Relaxed structures: Cu3Sn with Au on 3 of 30 Cu sites and In on 2 of 10 Sn sites

The cell and atoms relaxed within their starting symmetry. The learned potential PET-MAD chose the sites of any additives.

The crystal (Au3Cu27In2Sn8), relaxed in r2SCAN:
{"group": "Pm", "cell": {"a": 5.513, "b": 4.315, "c": 24.538, "beta": 96.03}, "sites": [["Au", "1a", 0.3875, 0, 0.2346], ["Au", "1a", 0.7529, 0, 0.0284], ["Au", "1b", 0.8595, 0.5, 0.1716], ["Cu", "1a", 0.0665, 0, 0.6319], ["Cu", "1a", 0.1578, 0, 0.8259], ["Cu", "1a", 0.2351, 0, 0.0203], ["Cu", "1a", 0.4625, 0, 0.4371], ["Cu", "1a", 0.5602, 0, 0.6318], ["Cu", "1a", 0.5908, 0, 0.14], ["Cu", "1a", 0.6488, 0, 0.8267], ["Cu", "1a", 0.682, 0, 0.3512], ["Cu", "1a", 0.7718, 0, 0.5433], ["Cu", "1a", 0.8625, 0, 0.7379], ["Cu", "1a", 0.894, 0, 0.2366], ["Cu", "1a", 0.9509, 0, 0.9308], ["Cu", "1a", 0.9769, 0, 0.438], ["Cu", "1b", 0.0223, 0.5, 0.0499], ["Cu", "1b", 0.0314, 0.5, 0.5706], ["Cu", "1b", 0.1258, 0.5, 0.7651], ["Cu", "1b", 0.1477, 0.5, 0.2686], ["Cu", "1b", 0.2056, 0.5, 0.9598], ["Cu", "1b", 0.2339, 0.5, 0.465], ["Cu", "1b", 0.3258, 0.5, 0.6601], ["Cu", "1b", 0.3625, 0.5, 0.1711], ["Cu", "1b", 0.418, 0.5, 0.8554], ["Cu", "1b", 0.4448, 0.5, 0.3753], ["Cu", "1b", 0.5363, 0.5, 0.5709], ["Cu", "1b", 0.6267, 0.5, 0.7654], ["Cu", "1b", 0.7261, 0.5, 0.9587], ["Cu", "1b", 0.9429, 0.5, 0.3762], ["In", "1a", 0.0942, 0, 0.1264], ["In", "1b", 0.6624, 0.5, 0.2795], ["Sn", "1a", 0.174, 0, 0.3386], ["Sn", "1a", 0.268, 0, 0.5353], ["Sn", "1a", 0.3592, 0, 0.7292], ["Sn", "1a", 0.4441, 0, 0.924], ["Sn", "1b", 0.5025, 0.5, 0.0684], ["Sn", "1b", 0.7362, 0.5, 0.4725], ["Sn", "1b", 0.8294, 0.5, 0.6674], ["Sn", "1b", 0.9206, 0.5, 0.8606]]}
